Relaxed crystal structures

Zr3Al (Pm-3m), relaxed in r2SCAN:
{"group": "Pm-3m", "cell": {"a": 4.377}, "sites": [["Al", "1a", 0, 0, 0], ["Zr", "3c", 0, 0.5, 0.5]]}

ZrCd3 (Pm-3m), relaxed in r2SCAN:
{"group": "Pm-3m", "cell": {"a": 4.385}, "sites": [["Zr", "1a", 0, 0, 0], ["Cd", "3c", 0, 0.5, 0.5]]}

Zr3Hg (Pm-3m), relaxed in r2SCAN:
{"group": "Pm-3m", "cell": {"a": 4.43}, "sites": [["Hg", "1a", 0, 0, 0], ["Zr", "3c", 0, 0.5, 0.5]]}

NbCd3 (Pm-3m), relaxed in PBEsol:
{"group": "Pm-3m", "cell": {"a": 4.231}, "sites": [["Nb", "1a", 0, 0, 0], ["Cd", "3c", 0, 0.5, 0.5]]}

Zr3Hg (Pm-3m), relaxed in PBEsol:
{"group": "Pm-3m", "cell": {"a": 4.378}, "sites": [["Hg", "1a", 0, 0, 0], ["Zr", "3c", 0, 0.5, 0.5]]}
